Relaxed crystal structures

SrZnSbF (P4/nmm), relaxed in HSE06:
{"group": "P4/nmm", "origin": 2, "cell": {"a": 4.314, "c": 9.503}, "sites": [["Sr", "2c", 0.25, 0.25, 0.3625], ["Zn", "2a", 0.75, 0.25, 0], ["Sb", "2c", 0.25, 0.25, 0.8222], ["F", "2b", 0.75, 0.25, 0.5]]}

ZnSnSb2 (I-42d), relaxed in HSE06:
{"group": "I-42d", "cell": {"a": 6.321, "c": 12.68}, "sites": [["Zn", "4a", 0, 0, 0], ["Sn", "4b", 0, 0, 0.5], ["Sb", "8d", 0.2277, 0.25, 0.125]]}

Ga4SbAsP2 (I-4), relaxed in HSE06:
{"group": "I-4", "cell": {"a": 5.689, "c": 11.327}, "sites": [["P", "2a", 0, 0, 0], ["Sb", "2b", 0, 0, 0.5], ["P", "2c", 0, 0.5, 0.25], ["As", "2d", 0, 0.5, 0.75], ["Ga", "8g", 0.2259, 0.2389, 0.129]]}

Ga4SbAs2P (I-42m), relaxed in HSE06:
{"group": "I-42m", "cell": {"a": 5.746, "c": 11.44}, "sites": [["P", "2a", 0, 0, 0], ["Sb", "2b", 0, 0, 0.5], ["As", "4d", 0, 0.5, 0.25], ["Ga", "8i", 0.2322, 0.2322, 0.1268]]}
